Relaxed structures: I41/amd In2S3(001) on I4mm BaSrTi2O6(110) [perovskite (100)]

1 cell of In2S3(001) on 2 of BaSrTi2O6(110), with [100] along [1-10]; the film is strained by +3.7% and +3.2% in the plane and −4.3% along its normal. The learned potential PET-MAD placed the film on the substrate, for up to three pairs of terminations. DFT then relaxed up to 6 Å on each side of the interface, with the rest of the substrate held and the rest of the film rigid, and the same atoms of each slab alone.

The interface (10 Ba, 24 In, 60 O, 36 S, 10 Sr and 20 Ti atoms), relaxed in r2SCAN+rVV10:
160
Lattice="5.5627 5.5914 0 -5.6204 5.5914 0 0 0 56" pbc="T T F"
Ba -2.823 2.816 7.452
Ba 2.768 2.816 7.452
O -0.051 2.867 7.463
O -2.901 5.625 7.463
O 2.69 5.625 7.463
O -0.08 8.458 7.463
Sr 0 0.008 7.737
Sr -0.028 5.6 7.737
O 1.347 1.451 9.387
Ti -0.013 2.805 9.359
O -1.475 4.235 9.385
O 1.336 4.23 9.403
O 4.117 4.235 9.385
Ti -2.827 5.598 9.36
Ti 2.765 5.598 9.36
O -1.474 7.025 9.371
O 1.318 7.042 9.387
O 4.118 7.025 9.371
Ti -0.042 8.396 9.359
O 1.307 9.822 9.403
Ba -0.02 0.023 11.417
Sr -2.814 2.807 11.412
O -0.078 2.838 11.39
Sr 2.778 2.807 11.412
Ba -0.049 5.615 11.417
O -2.868 5.651 11.39
O 2.723 5.651 11.39
O -0.107 8.43 11.39
O -1.458 1.45 13.341
O 1.331 1.457 13.346
Ti -0.013 2.794 13.346
O -1.479 4.253 13.346
O 4.112 4.253 13.346
Ti -2.823 5.59 13.346
Ti 2.768 5.59 13.346
O -1.487 7.042 13.341
O 1.302 7.048 13.346
Ti -0.042 8.386 13.346
O -4.268 4.246 13.351
O 1.324 4.246 13.351
Sr -0.007 0.007 15.318
Ba -2.834 2.819 15.318
Ba 2.758 2.819 15.318
O -0.063 2.852 15.318
O -2.881 5.64 15.318
Sr -0.036 5.598 15.318
O 2.711 5.64 15.318
O -0.092 8.443 15.318
O -1.458 1.45 17.295
O 1.331 1.457 17.29
Ti -0.013 2.794 17.29
O -4.268 4.246 17.285
O 1.324 4.246 17.285
O -1.479 4.253 17.29
O 4.112 4.253 17.29
Ti -2.823 5.59 17.29
Ti 2.768 5.59 17.29
O -1.487 7.042 17.295
O 1.302 7.048 17.29
Ti -0.042 8.386 17.29
Ba -0.024 0.024 19.261
Sr -2.817 2.803 19.261
O -0.071 2.844 19.261
Sr 2.774 2.803 19.261
O -2.874 5.647 19.261
Ba -0.053 5.615 19.261
O 2.718 5.647 19.261
O -0.099 8.436 19.261
O 1.316 1.449 21.227
Ti 0.019 2.81 21.216
O 1.314 4.224 21.236
O -1.487 4.254 21.228
O 4.104 4.253 21.221
Ti -2.79 5.6 21.22
Ti 2.803 5.608 21.228
O -1.502 7.026 21.242
O 1.283 7.042 21.232
O 4.082 7.039 21.212
Ti -0.006 8.409 21.229
O 1.299 9.812 21.215
Sr 0.024 0.03 23.216
Ba -2.82 2.815 23.232
O -0.095 2.818 23.192
Ba 2.772 2.818 23.223
O -2.938 5.604 23.207
Sr 0.011 5.639 23.214
O 2.701 5.652 23.193
O -0.081 8.478 23.202
O 1.233 4.284 25.05
Ti 0.046 2.935 25.095
O -1.53 4.206 25.093
Ti -2.682 5.614 25.106
Ti 2.835 5.578 25.141
O -1.44 6.957 25.051
O 1.317 7.118 25.137
Ti 0.013 8.337 25.144
O 1.311 1.491 25.161
O 4.008 4.206 25.166
O 4.234 6.84 25.224
O 1.066 9.998 25.26
In 0.139 0.199 26.715
S -0.376 8.592 27.642
S 0.043 2.662 27.681
S 2.772 5.429 27.666
S -3.031 5.838 27.672
In 2.644 2.846 27.908
In 1.07 6.883 28.762
S 5.446 5.611 30.116
S 2.594 8.388 30.145
In -0.292 2.625 30.244
S -0.37 5.397 30.171
In -3.123 5.472 30.241
S 2.476 2.641 30.41
In 4.052 4.223 31.629
S -0.34 2.82 32.729
S -2.95 5.418 32.729
In -0.373 5.402 32.807
In 2.647 8.428 32.806
S 2.399 5.661 32.876
S -0.129 8.167 32.877
In 2.655 5.392 35.434
S -0.112 5.659 35.367
S 2.383 8.172 35.366
In -0.386 8.435 35.436
S 2.651 2.816 35.513
S 5.238 5.421 35.51
In -1.647 4.12 36.605
S -0.177 2.649 37.982
In 2.556 2.718 38.008
S 2.604 5.446 38.031
In 5.335 5.515 38.006
S -3.117 5.584 37.987
S -0.333 8.378 38.033
In 1.136 6.913 39.415
S 2.458 2.623 40.504
S 5.437 5.61 40.502
In -0.126 2.594 40.578
In -3.165 5.638 40.583
S -0.399 5.374 40.65
S 2.672 8.454 40.651
S -0.382 2.86 43.138
S -2.908 5.372 43.141
In -0.132 5.631 43.209
In 2.406 8.196 43.21
S 2.444 5.613 43.284
S -0.171 8.213 43.283
In 1.166 1.322 44.368
S 2.669 2.834 45.597
S 5.225 5.403 45.593
In 2.485 5.57 45.804
In -0.213 8.253 45.805
S -0.201 5.567 45.852
S 2.474 8.258 45.853
In -1.647 4.119 47.371
In 2.547 2.712 48.097
In 5.344 5.522 48.092
S 2.715 5.34 48.297
S -0.445 8.486 48.295
S -0.057 2.536 48.575
S -3.234 5.699 48.577

The strained slab of I41/amd In2S3(001) alone (24 In and 36 S atoms), relaxed in r2SCAN+rVV10:
60
Lattice="5.5627 5.5914 0 -5.6204 5.5914 0 0 0 34.56" pbc="T T F"
S 2.73 5.336 6.713
S -0.451 8.502 6.713
S -0.061 2.549 6.987
S -3.224 5.698 6.988
In 2.563 2.73 7.182
In 5.336 5.517 7.182
In 1.139 6.919 7.92
S -0.303 5.469 9.433
S 2.582 8.37 9.433
In -0.285 2.774 9.483
In -2.999 5.474 9.483
S 2.453 2.62 9.69
S 5.446 5.627 9.691
In 3.949 4.123 10.96
S -0.337 2.825 11.999
S -2.947 5.423 11.999
In -0.37 5.407 12.078
S 2.402 5.666 12.146
S -0.126 8.172 12.147
In 2.65 8.433 12.076
S -0.109 5.664 14.637
S 2.386 8.177 14.636
In 2.658 5.396 14.704
In -0.383 8.44 14.707
S 2.654 2.821 14.784
S 5.241 5.426 14.78
In -1.644 4.125 15.875
S -0.174 2.654 17.252
In 2.559 2.723 17.279
S 2.607 5.45 17.301
In 5.338 5.52 17.277
S -3.114 5.589 17.257
S -0.33 8.383 17.303
In 1.139 6.917 18.685
In -0.124 2.599 19.849
S 2.461 2.628 19.774
S 5.439 5.615 19.772
S -0.396 5.379 19.921
In -3.162 5.642 19.853
S 2.675 8.459 19.921
S -0.379 2.865 22.408
S -2.905 5.377 22.412
In -0.13 5.635 22.48
In 2.409 8.201 22.48
S 2.447 5.617 22.554
S -0.169 8.218 22.553
In 1.169 1.327 23.639
S 2.672 2.839 24.867
S 5.228 5.408 24.863
S -0.198 5.572 25.123
In 2.488 5.575 25.074
In -0.21 8.258 25.075
S 2.477 8.263 25.123
In -1.645 4.123 26.641
In 2.55 2.716 27.367
In 5.347 5.527 27.362
S 2.718 5.344 27.567
S -0.442 8.491 27.565
S -0.054 2.541 27.845
S -3.231 5.703 27.847

The interface (10 Ba, 24 In, 60 O, 36 S, 10 Sr and 20 Ti atoms), relaxed in r2SCAN+rVV10:
160
Lattice="5.5627 5.5914 0 -5.6204 5.5914 0 0 0 56" pbc="T T F"
O 1.283 1.476 7.217
O -1.562 4.243 7.223
O 1.266 4.208 7.205
O 4.03 4.243 7.223
O -1.569 7.025 7.211
O 4.023 7.025 7.211
O 1.254 7.067 7.217
O 1.237 9.8 7.205
Ti 0.057 2.826 7.321
Ti -2.761 5.622 7.324
Ti 2.831 5.622 7.324
Ti 0.028 8.417 7.321
Sr -2.791 2.828 9.045
Sr 2.8 2.828 9.045
Ba -0.007 0.033 9.124
Ba -0.036 5.625 9.124
O -0.091 2.837 9.181
O -2.889 5.633 9.182
O 2.703 5.633 9.182
O -0.119 8.428 9.181
O -1.517 7.027 11.148
O 4.075 7.027 11.148
O 1.296 1.448 11.165
Ti 0.034 2.813 11.174
O 1.292 4.233 11.163
O -1.503 4.256 11.154
O 4.089 4.256 11.154
Ti -2.775 5.61 11.175
Ti 2.817 5.61 11.175
O 1.267 7.039 11.165
Ti 0.005 8.404 11.174
O 1.263 9.825 11.163
Sr -0.007 0.007 13.12
Ba -2.834 2.819 13.12
Ba 2.758 2.819 13.12
O -0.063 2.852 13.12
O -2.881 5.64 13.12
Sr -0.036 5.598 13.12
O 2.711 5.64 13.12
O -0.092 8.443 13.12
O -1.458 1.45 15.097
O 1.331 1.457 15.091
Ti -0.013 2.794 15.091
O -4.268 4.246 15.086
O 1.324 4.246 15.086
O -1.479 4.253 15.091
O 4.112 4.253 15.091
Ti -2.823 5.59 15.091
Ti 2.768 5.59 15.091
O -1.487 7.042 15.097
O 1.302 7.048 15.091
Ti -0.042 8.386 15.091
Ba -0.024 0.024 17.063
Sr -2.817 2.803 17.063
O -0.071 2.844 17.063
Sr 2.774 2.803 17.063
O -2.874 5.647 17.063
Ba -0.053 5.615 17.063
O 2.718 5.647 17.063
O -0.099 8.436 17.063
O -1.458 1.45 19.03
O 1.331 1.457 19.035
Ti -0.013 2.794 19.035
O -4.268 4.246 19.04
O 1.324 4.246 19.04
O -1.479 4.253 19.035
O 4.112 4.253 19.035
Ti -2.823 5.59 19.035
Ti 2.768 5.59 19.035
O -1.487 7.042 19.03
O 1.302 7.048 19.035
Ti -0.042 8.386 19.035
O -0.062 2.846 20.98
Ba 2.757 2.858 20.991
O -2.87 5.635 21.044
Sr 0.025 5.611 20.992
O 2.721 5.637 20.966
Sr 5.465 5.613 20.994
O -0.087 8.437 21.01
Ba 2.719 8.385 20.991
O 1.333 4.234 22.948
Ti -2.862 5.626 22.877
O -1.437 1.435 22.956
O 1.38 1.406 23.037
Ti -0.053 2.833 23.043
O 4.149 4.23 22.993
O -1.493 4.258 23.037
O 1.307 7.039 22.984
O -4.223 4.253 23.076
Ti 2.733 5.627 23.057
O -1.503 7.011 23.079
Ti -0.072 8.422 23.09
Sr -2.829 2.838 24.793
Sr 2.725 2.831 24.757
O -0.05 2.838 24.87
O 2.722 5.638 24.877
Ba -0.072 0.072 24.96
Ba -0.046 5.603 24.952
O -0.064 8.43 24.98
O -2.856 5.615 25.451
In -2.897 5.573 27.547
S -2.659 8.324 27.738
S 2.558 8.539 27.856
S -0.212 5.838 28.014
In -0.043 8.449 28.009
S 0.061 11.06 27.985
In 1.476 4.295 29.031
S -0.04 2.801 30.372
In -2.744 2.913 30.422
S -2.867 5.586 30.358
S 2.925 5.783 30.405
In -5.512 5.692 30.475
S 0.095 8.566 30.57
In -1.429 7.016 31.823
S -0.046 0.187 32.938
S -2.656 2.784 32.938
In -0.079 2.768 33.017
In 2.941 5.794 33.015
S 2.693 3.027 33.086
S 0.165 5.533 33.086
S 0.182 3.026 35.577
S 2.677 5.539 35.575
In -0.092 5.801 35.646
In -2.671 8.35 35.644
S -2.676 5.774 35.723
S -0.089 8.379 35.72
In -1.353 1.486 36.814
S -2.823 2.951 38.197
S -5.503 5.607 38.191
In -2.77 5.676 38.218
S -0.039 5.744 38.242
S -2.723 8.404 38.241
In 0.009 8.473 38.216
In 1.43 4.279 39.624
S -2.868 5.581 40.714
S 0.11 8.568 40.711
In -2.871 3.004 40.792
In -5.453 5.552 40.788
S -0.105 2.741 40.86
S 2.966 5.821 40.86
S -0.089 0.227 43.347
S -2.614 2.739 43.351
In 0.162 2.997 43.419
In 2.7 5.563 43.419
S 2.738 2.979 43.493
S 0.123 5.58 43.492
In -4.161 4.28 44.578
S -2.658 5.792 45.806
S -0.101 8.361 45.802
In 2.779 2.937 46.014
In 0.081 5.619 46.014
S 0.093 2.934 46.062
S 2.768 5.624 46.062
In -1.353 1.485 47.58
In -2.78 5.669 48.306
In 0.018 8.48 48.302
S -0.151 5.852 48.504
S -2.611 8.298 48.507
S -2.94 3.065 48.786
S -5.383 5.494 48.784
